Relaxed surfaces of SnAl2ZnRu4 (P4/mmm)

Miller indices refer to the conventional cell with roughly a = 4.3 Å, c = 6.1 Å. A slab's termination, or an adsorbate's site, needn't be the most stable one. Unless it was free, the lattice is the bulk crystal's, which may come from another functional.

A (100) slab (6 Al, 12 Ru, 3 Sn and 3 Zn atoms), relaxed in r2SCAN+rVV10 with the first 8 atoms held:
24
Lattice="4.2978 0 0 0 6.0547 0 0 0 25.1646" pbc="T T F"
Al 2.149 0 11.508
Ru 0 1.559 11.508
Zn 2.149 3.027 11.508
Ru 0 4.495 11.508
Sn 0 0 13.657
Ru 2.149 1.559 13.657
Al 0 3.027 13.657
Ru 2.149 4.495 13.657
Al 2.149 0 7.23
Zn 2.149 3.027 7.197
Ru 0 1.591 7.268
Ru 0 4.464 7.268
Sn 0 0 9.37
Ru 2.149 1.555 9.369
Al 0 3.027 9.378
Ru 2.149 4.499 9.369
Al 2.149 0 15.807
Ru 0 1.515 15.821
Zn 2.149 3.027 15.76
Ru 0 4.54 15.821
Ru 2.149 1.577 17.863
Al 0 3.027 17.856
Ru 2.149 4.478 17.863
Sn 0 0 18.202

A (112) slab (10 Al, 20 Ru, 5 Sn and 5 Zn atoms), relaxed in r2SCAN+rVV10:
40
Lattice="6.0781 0 0 0 8.5791 0 0 0 23.0636" pbc="T T F"
Sn 0 4.33 6.995
Zn 0 8.558 7.194
Al 3.039 0.017 7.266
Ru 1.494 2.124 7.276
Ru 4.584 2.124 7.276
Al 3.039 4.289 7.35
Ru 1.573 6.465 7.364
Ru 4.505 6.465 7.364
Al 0 2.112 9.362
Sn 3.039 2.123 9.39
Ru 1.471 4.293 9.409
Ru 4.607 4.293 9.409
Al 0 6.395 9.392
Ru 1.519 8.499 9.367
Ru 4.559 8.499 9.367
Zn 3.039 6.38 9.458
Ru 1.511 2.147 11.537
Ru 4.567 2.147 11.537
Zn 0 4.256 11.532
Al 3.039 4.256 11.532
Ru 1.511 6.365 11.527
Ru 4.567 6.365 11.527
Sn 0 8.546 11.532
Al 3.039 8.546 11.532
Zn 3.039 2.133 13.606
Ru 1.519 0.014 13.697
Ru 4.559 0.014 13.697
Al 0 2.118 13.672
Ru 1.471 4.22 13.655
Ru 4.607 4.22 13.655
Al 0 6.401 13.701
Sn 3.039 6.39 13.674
Ru 1.573 2.048 15.7
Ru 4.505 2.048 15.7
Al 3.039 4.224 15.713
Ru 1.494 6.389 15.788
Ru 4.584 6.389 15.788
Al 3.039 8.496 15.797
Zn 0 8.535 15.869
Sn 0 4.183 16.069

A (111) slab (16 Al, 32 Ru, 8 Sn and 8 Zn atoms), relaxed in r2SCAN+rVV10:
64
Lattice="6.0781 0 0 0 13.5491 0 0 0 25.2844" pbc="T T F"
Zn 3.039 2.399 7.432
Al 0 2.25 7.52
Sn 3.039 11.777 7.989
Ru 1.546 0.424 8.158
Ru 4.532 0.424 8.158
Ru 1.797 7.62 8.194
Ru 4.281 7.62 8.194
Sn 0 5.547 8.273
Al 0 11.923 8.491
Al 3.039 5.377 8.678
Ru 1.474 3.422 9.15
Ru 4.604 3.422 9.15
Ru 1.581 9.912 9.173
Ru 4.497 9.912 9.173
Zn 0 1.352 10.034
Al 3.039 1.464 9.977
Al 0 8.057 10.1
Zn 3.039 8.072 10.311
Ru 1.677 12.849 10.495
Ru 4.401 12.849 10.495
Ru 1.47 6.076 10.61
Ru 4.608 6.076 10.61
Al 0 4.025 11.245
Al 3.039 10.702 11.188
Sn 0 10.827 11.154
Sn 3.039 4.031 11.256
Ru 1.519 1.98 11.99
Ru 4.559 1.98 11.99
Ru 1.465 8.776 12.109
Ru 4.614 8.776 12.109
Zn 3.039 0.007 12.617
Al 0 13.507 12.551
Zn 0 6.725 12.667
Al 3.039 6.775 12.733
Ru 1.574 11.506 13.176
Ru 4.504 11.506 13.176
Ru 1.52 4.752 13.294
Ru 4.558 4.752 13.294
Sn 0 2.702 14.029
Al 3.039 2.708 14.039
Sn 3.039 9.455 14.131
Al 0 9.579 14.096
Ru 1.569 0.657 14.674
Ru 4.509 0.657 14.674
Ru 1.362 7.432 14.789
Ru 4.716 7.432 14.789
Zn 0 12.209 14.973
Al 3.039 12.225 15.185
Al 0 5.269 15.308
Zn 3.039 5.381 15.25
Ru 1.565 3.311 16.134
Ru 4.513 3.311 16.134
Ru 1.458 10.37 16.112
Ru 4.62 10.37 16.112
Al 0 1.356 16.607
Al 3.039 8.358 16.794
Sn 3.039 1.186 17.011
Ru 1.493 6.309 17.126
Ru 4.585 6.309 17.126
Ru 1.242 12.662 17.091
Ru 4.836 12.662 17.091
Sn 0 8.505 17.296
Al 3.039 4.483 17.765
Zn 0 4.334 17.852

A (113) slab (28 Al, 56 Ru, 14 Sn and 14 Zn atoms), relaxed in r2SCAN+rVV10:
112
Lattice="6.0781 0 0 0 21.8888 0 0 0 26.1888" pbc="T T F"
Sn 0 0.239 7.037
Al 3.039 0.459 7.425
Ru 1.486 2.345 7.737
Ru 4.592 2.345 7.737
Zn 0 4.442 7.932
Al 3.039 4.41 7.982
Ru 1.778 12.811 8.008
Ru 4.3 12.811 8.008
Zn 3.039 15.166 8.117
Al 0 14.82 8.175
Ru 1.494 6.439 8.512
Ru 4.584 6.439 8.512
Ru 1.394 17.106 8.537
Ru 4.684 17.106 8.537
Sn 0 8.681 8.64
Sn 3.039 19.221 8.599
Al 3.039 8.48 8.966
Al 0 19.322 8.984
Ru 1.518 21.4 9.146
Ru 4.56 21.4 9.146
Ru 1.676 10.702 9.308
Ru 4.402 10.702 9.308
Al 0 1.61 9.688
Zn 3.039 1.659 9.729
Zn 0 12.617 9.933
Ru 1.519 3.78 10.023
Ru 4.559 3.78 10.023
Al 3.039 12.697 10.097
Ru 1.531 14.695 10.213
Ru 4.547 14.695 10.213
Al 0 5.933 10.557
Sn 3.039 5.923 10.575
Al 3.039 16.833 10.636
Sn 0 16.822 10.717
Ru 1.465 8.069 10.989
Ru 4.613 8.069 10.989
Ru 1.574 18.958 10.976
Ru 4.504 18.958 10.976
Al 3.039 21.058 11.249
Zn 0 21.03 11.277
Al 0 10.135 11.356
Zn 3.039 10.087 11.455
Ru 1.499 1.231 11.728
Ru 4.579 1.231 11.728
Ru 1.516 12.153 11.964
Ru 4.562 12.153 11.964
Sn 0 3.391 12.124
Al 3.039 3.359 12.121
Al 0 14.293 12.339
Sn 3.039 14.318 12.377
Ru 1.517 5.493 12.693
Ru 4.561 5.493 12.693
Ru 1.515 16.416 12.825
Ru 4.563 16.416 12.825
Zn 0 7.556 13.094
Al 3.039 7.556 13.094
Al 0 18.5 13.094
Zn 3.039 18.5 13.094
Ru 1.515 20.585 13.363
Ru 4.563 20.585 13.363
Ru 1.517 9.619 13.496
Ru 4.561 9.619 13.496
Sn 3.039 0.793 13.812
Al 0 0.819 13.85
Sn 0 11.721 14.065
Al 3.039 11.753 14.068
Ru 1.516 2.959 14.225
Ru 4.562 2.959 14.225
Ru 1.499 13.881 14.461
Ru 4.579 13.881 14.461
Zn 3.039 5.025 14.734
Al 0 4.977 14.832
Al 3.039 15.943 14.94
Zn 0 15.971 14.912
Ru 1.465 7.043 15.199
Ru 4.613 7.043 15.199
Ru 1.574 18.043 15.213
Ru 4.504 18.043 15.213
Sn 0 20.179 15.472
Al 0 9.179 15.632
Sn 3.039 9.189 15.614
Al 3.039 20.168 15.552
Ru 1.531 0.417 15.976
Ru 4.547 0.417 15.976
Al 3.039 2.415 16.092
Ru 1.519 11.332 16.166
Ru 4.559 11.332 16.166
Zn 0 2.495 16.256
Al 0 13.502 16.5
Zn 3.039 13.453 16.46
Ru 1.676 4.41 16.88
Ru 4.402 4.41 16.88
Ru 1.518 15.601 17.043
Ru 4.56 15.601 17.043
Al 3.039 6.632 17.222
Al 0 17.678 17.205
Sn 0 6.431 17.549
Sn 3.039 17.779 17.59
Ru 1.494 8.673 17.677
Ru 4.584 8.673 17.677
Ru 1.394 19.894 17.652
Ru 4.684 19.894 17.652
Al 0 0.292 18.014
Zn 3.039 21.835 18.071
Ru 1.778 2.3 18.18
Ru 4.3 2.3 18.18
Al 3.039 10.702 18.207
Zn 0 10.67 18.257
Ru 1.486 12.767 18.452
Ru 4.592 12.767 18.452
Al 3.039 14.653 18.764
Sn 0 14.873 19.151

A (211) slab (24 Al, 48 Ru, 12 Sn and 12 Zn atoms), relaxed in r2SCAN+rVV10:
96
Lattice="8.5791 0 0 4.24 14.2318 0 0 0 25.4118" pbc="T T F"
Sn 8.547 0.052 7.018
Zn 6.516 7.091 7.257
Ru 4.22 0.239 7.58
Ru 2.238 7.295 7.733
Ru 8.619 2.507 7.906
Ru 6.298 9.525 7.888
Al 8.616 5.112 8.168
Al 6.33 12.157 8.224
Al 4.174 5.399 8.308
Al 10.717 12.437 8.354
Ru 2.121 0.674 8.538
Ru 6.366 0.661 8.517
Ru 4.392 7.942 8.513
Ru 8.607 7.681 8.575
Sn 8.625 10.341 8.817
Sn 6.318 3.271 8.861
Zn 2.208 3.25 8.983
Zn 4.186 10.47 9.051
Ru 6.437 5.85 9.426
Ru 4.261 12.992 9.419
Ru 8.532 12.953 9.487
Ru 2.034 5.762 9.611
Al 4.267 1.384 9.97
Al 10.742 8.529 9.978
Al 8.515 1.322 10.083
Al 6.484 8.454 10.103
Ru 4.235 3.931 10.391
Ru 8.596 3.938 10.406
Ru 10.656 11.085 10.399
Ru 6.444 11.002 10.45
Sn 4.309 6.529 10.895
Zn 8.497 6.482 10.925
Sn 6.362 13.597 10.921
Zn 10.717 13.654 10.862
Ru 2.162 1.987 11.287
Ru 6.363 1.99 11.316
Ru 4.293 9.119 11.298
Ru 8.587 9.08 11.275
Al 6.456 4.548 11.765
Al 4.285 11.652 11.772
Al 2.116 4.478 11.912
Al 8.511 11.612 11.855
Ru 4.341 0.018 12.178
Ru 10.686 7.076 12.187
Ru 6.428 7.164 12.268
Ru 12.786 14.214 12.3
Zn 4.256 2.593 12.701
Sn 8.555 2.602 12.7
Zn 6.444 9.715 12.711
Sn 10.724 9.706 12.712
Ru 4.271 5.144 13.144
Ru 10.732 12.325 13.112
Ru 8.593 5.231 13.225
Ru 6.358 12.289 13.234
Al 8.583 7.829 13.499
Al 2.188 0.696 13.556
Al 6.414 0.655 13.64
Al 4.243 7.759 13.647
Ru 2.112 3.227 14.137
Ru 6.406 3.188 14.114
Ru 4.336 10.318 14.096
Ru 8.537 10.321 14.125
Zn 2.202 5.825 14.487
Sn 6.39 5.779 14.516
Zn 4.222 12.886 14.55
Sn 8.577 12.942 14.491
Ru 8.622 1.222 15.013
Ru 4.255 1.306 14.962
Ru 6.464 8.377 15.021
Ru 10.683 8.369 15.006
Al 4.215 3.853 15.309
Al 10.763 10.986 15.328
Al 8.537 3.778 15.434
Al 6.433 10.923 15.442
Ru 8.665 6.545 15.8
Ru 6.407 13.586 15.925
Ru 4.262 6.458 15.985
Ru 10.678 13.548 15.993
Zn 6.513 1.837 16.36
Zn 8.491 9.057 16.428
Sn 2.074 1.966 16.594
Sn 4.382 9.036 16.551
Ru 2.092 4.627 16.837
Ru 6.307 4.365 16.898
Ru 4.333 11.646 16.895
Ru 8.578 11.634 16.874
Al 6.525 6.908 17.104
Al 4.222 14.102 17.058
Al 4.369 0.15 17.188
Al 10.662 7.195 17.244
Ru 4.401 2.782 17.524
Ru 10.66 9.8 17.505
Ru 8.461 5.013 17.679
Ru 6.479 12.068 17.832
Zn 4.184 5.216 18.155
Sn 10.731 12.256 18.394

A (110) slab (16 Al, 32 Ru, 8 Sn and 8 Zn atoms), relaxed in r2SCAN+rVV10:
64
Lattice="6.0781 0 0 0 12.1093 0 0 0 26.5761" pbc="T T F"
Ru 1.774 7.837 7.425
Ru 4.304 7.837 7.425
Ru 1.774 10.327 7.425
Ru 4.304 10.327 7.425
Sn 0 0.021 8.397
Sn 0 6.033 8.397
Zn 3.039 3.027 8.87
Al 3.039 6.113 8.879
Al 0 9.082 8.891
Al 3.039 12.051 8.879
Al 0 3.027 9.003
Zn 3.039 9.082 9.204
Ru 1.496 1.478 10.149
Ru 4.582 1.478 10.149
Ru 1.496 4.577 10.149
Ru 4.582 4.577 10.149
Ru 1.426 7.535 10.299
Ru 4.652 7.535 10.299
Ru 1.426 10.629 10.299
Ru 4.652 10.629 10.299
Zn 0 3.027 11.725
Al 3.039 3.027 11.689
Al 0 0.049 11.799
Sn 3.039 0.009 11.798
Al 0 6.005 11.799
Sn 3.039 6.046 11.798
Zn 0 9.082 11.82
Al 3.039 9.082 11.791
Ru 1.516 1.571 13.279
Ru 4.562 1.571 13.279
Ru 1.516 4.484 13.279
Ru 4.562 4.484 13.279
Ru 1.523 7.626 13.297
Ru 4.555 7.626 13.297
Ru 1.523 10.538 13.297
Ru 4.555 10.538 13.297
Al 0 3.027 14.785
Zn 3.039 3.027 14.756
Sn 0 6.064 14.778
Al 3.039 6.104 14.777
Sn 0 12.1 14.778
Al 3.039 12.06 14.777
Al 0 9.082 14.887
Zn 3.039 9.082 14.852
Ru 1.613 1.48 16.277
Ru 4.465 1.48 16.277
Ru 1.613 4.575 16.277
Ru 4.465 4.575 16.277
Ru 1.543 7.533 16.427
Ru 4.535 7.533 16.427
Ru 1.543 10.631 16.427
Ru 4.535 10.631 16.427
Zn 0 3.027 17.372
Al 3.039 9.082 17.573
Al 0 0.058 17.697
Al 3.039 3.027 17.685
Al 0 5.996 17.697
Zn 0 9.082 17.706
Sn 3.039 6.076 18.179
Sn 3.039 12.088 18.179
Ru 1.265 1.782 19.152
Ru 4.813 1.782 19.152
Ru 1.265 4.273 19.152
Ru 4.813 4.273 19.152
